Relaxed structures: GaAs0.6875Sb0.3125/Al0.875Ga0.125As on AlAs(001)

Each layer is strained to the substrate's lattice, and an alloy is one quasirandom cell.

A superlattice of the two layers (Al21As42Ga27Sb6), relaxed in r2SCAN:
96
Lattice="8.0115 0 0 0 8.0115 0 0 0 34.7243" pbc="T T T"
Ga 0.072 8.009 0.732
Ga 3.922 8.01 0.729
Ga 0.001 4.011 0.84
Ga 4.002 4.009 0.84
As 2.001 8.008 2.216
As 2.004 4.013 2.269
As 6.005 4.01 2.28
Sb 6.001 8.004 2.258
Ga 2.002 1.983 3.656
Ga 2.011 6.032 3.679
Ga 6.008 2.081 3.771
Ga 6 5.926 3.793
As 0.034 1.999 5.129
As 3.97 2 5.131
As 0.035 6.015 5.14
As 3.972 6.013 5.18
Ga 0.095 4.004 6.519
Ga 0.008 0.004 6.583
Ga 4.001 0.028 6.611
Ga 3.906 3.98 6.552
As 1.989 0.02 8.038
As 6.028 0.037 8.037
As 1.983 3.978 8.028
Sb 6.023 3.991 8.053
Ga 2.002 5.989 9.399
Ga 1.937 2.014 9.502
Ga 6.007 6.122 9.515
Ga 6.112 1.914 9.616
As 0.055 2.006 11.085
Sb 3.985 1.999 11.098
Sb 0.038 6.013 11.074
Sb 3.966 6.005 11.085
Ga 0.12 0.092 12.589
Ga 0.003 3.925 12.638
Ga 4.014 4.001 12.738
Ga 3.873 8.006 12.693
Sb 6.028 0.009 14.109
As 1.984 3.987 14.118
As 6.037 3.979 14.13
As 1.97 0.017 14.175
Ga 2.002 2.021 15.59
Ga 6.04 5.917 15.619
Ga 1.979 5.988 15.559
Ga 6.012 2.076 15.656
As 0.018 2.021 17.048
As 3.991 2.019 17.037
As 0.019 5.984 17.044
As 3.996 5.987 16.992
Al 0.002 8.008 18.437
Al 4.006 7.998 18.422
Al 0.019 4.003 18.477
Ga 3.986 4.013 18.457
As 2.005 4.007 19.905
As 6.006 4.008 19.869
As 2.009 8.006 19.858
As 6.005 8.006 19.853
Al 2.009 1.991 21.296
Al 6.003 1.998 21.282
Al 2.006 6.017 21.302
Al 6.005 6.01 21.289
As 4.01 1.998 22.718
As 8.007 1.999 22.707
As 4.009 6.012 22.719
As 8.008 6.011 22.713
Al 8.009 0 24.136
Al 4.005 4.006 24.137
Al 8.011 4.005 24.132
Al 4.006 8.01 24.141
As 2.001 0.001 25.559
As 6.008 0.005 25.556
As 2 4.004 25.558
As 6.009 4.001 25.556
Al 1.999 2.003 26.983
Al 6.007 2.001 26.984
Al 1.998 6.008 26.979
Ga 6.007 6.01 26.977
As 4.005 1.993 28.401
As 8.006 1.997 28.404
As 4.003 6.018 28.4
As 8.009 6.014 28.405
Al 4.005 0.001 29.84
Al 8.007 0.001 29.836
Ga 4.011 4.007 29.81
Al 7.996 4.005 29.811
As 1.995 4.006 31.211
As 2 -0.001 31.262
As 6.007 0.001 31.267
As 6.007 4.005 31.251
Al 2.002 2.03 32.654
Al 6.003 2.01 32.684
Al 2.001 5.981 32.652
Al 6.004 6.003 32.681
As 0.012 2.033 34.088
As 3.988 2.031 34.088
As 0.011 5.981 34.082
As 3.988 5.981 34.083
